Relaxed surfaces of Ca3Au2Bi2 (Immm)

Miller indices refer to the conventional cell with roughly a = 4.3 Å, b = 4.8 Å, c = 19.7 Å. A slab's termination, or an adsorbate's site, needn't be the most stable one. Unless it was free, the lattice is the bulk crystal's, which may come from another functional.

A (112) slab (8 Au, 8 Bi and 12 Ca atoms), relaxed in r2SCAN+rVV10 with the first 14 atoms held:
28
Lattice="6.3572 0 0 -0.1625 10.2539 0 0 0 25.2515" pbc="T T F"
Bi 4.849 2.338 10.528
Ca 1.671 2.816 10.684
Au 0 8.031 10.713
Ca 3.179 9.271 11.117
Au 0.162 0.258 11.52
Ca 4.849 5.472 11.549
Bi 1.671 5.95 11.705
Bi 1.833 1.355 13.547
Ca 5.012 1.833 13.703
Au 3.341 7.048 13.731
Ca 0.162 8.288 14.135
Au 3.341 9.529 14.539
Ca 1.833 4.489 14.567
Bi 5.012 4.968 14.723
Bi 1.516 3.307 7.245
Ca 4.703 3.68 7.663
Bi 5.077 6.866 8.303
Au 3.238 8.908 8.272
Au 2.699 1.154 8.493
Ca 1.823 6.279 8.526
Ca 6.15 10.185 8.533
Ca 1.68 1.026 16.726
Ca 3.548 7.375 16.718
Au 0.805 6.152 16.758
Bi 4.784 0.439 16.949
Au 0.104 8.652 16.979
Ca 5.157 3.625 17.588
Bi 1.988 3.999 18.007

A (110) slab (16 Au, 16 Bi and 24 Ca atoms), relaxed in r2SCAN+rVV10:
56
Lattice="6.3572 0 0 0 19.5002 0 0 0 27.7177" pbc="T T F"
Ca 3.124 9.75 8.131
Au 6.189 8.454 8.19
Au 6.189 11.046 8.19
Bi 1.858 6.657 8.716
Bi 1.858 12.843 8.716
Bi 4.815 2.738 8.923
Bi 4.815 16.762 8.923
Ca 1.648 3.316 9.139
Ca 4.955 5.958 9.136
Ca 4.955 13.542 9.136
Ca 1.648 16.184 9.139
Au 3.172 8.415 10.757
Au 3.172 11.085 10.757
Au 6.266 1.322 10.918
Au 6.266 18.179 10.918
Ca 3.412 0 11.01
Ca 6.346 9.75 10.973
Ca 1.812 6.197 12.188
Bi 5.014 6.76 12.21
Bi 5.014 12.74 12.21
Ca 1.812 13.303 12.188
Bi 1.813 2.961 12.319
Ca 4.962 3.517 12.262
Ca 4.962 15.984 12.262
Bi 1.813 16.54 12.319
Au 0.34 8.437 13.793
Ca 3.461 9.75 13.83
Au 0.34 11.064 13.793
Ca 0.368 0 13.888
Au 3.489 1.313 13.925
Au 3.489 18.187 13.925
Bi 2.016 6.79 15.399
Bi 2.016 12.711 15.399
Bi 5.172 2.99 15.508
Ca 2.016 3.553 15.529
Ca 5.224 6.234 15.456
Ca 5.224 13.267 15.456
Ca 2.016 15.947 15.529
Bi 5.172 16.51 15.508
Ca 3.839 0 16.745
Ca 0.417 9.75 16.707
Au 3.92 8.428 16.8
Au 3.92 11.072 16.8
Au 0.657 1.335 16.961
Au 0.657 18.165 16.961
Ca 5.23 3.792 18.582
Ca 2.18 6.434 18.579
Ca 2.18 13.066 18.579
Ca 5.23 15.708 18.582
Bi 5.371 7.012 18.795
Bi 5.371 12.488 18.795
Bi 1.97 3.093 19.002
Bi 1.97 16.407 19.002
Au 3.997 1.296 19.528
Au 3.997 18.204 19.528
Ca 0.705 0 19.587
